Relaxed crystal structures

Zr2N (Pmmn), relaxed in r2SCAN:
{"group": "Pmmn", "origin": 2, "cell": {"a": 3.285, "b": 4.542, "c": 6.567}, "sites": [["Zr", "2a", 0.25, 0.25, 0.1365], ["Zr", "2a", 0.25, 0.25, 0.6108], ["N", "2b", 0.25, 0.75, 0.6276]]}
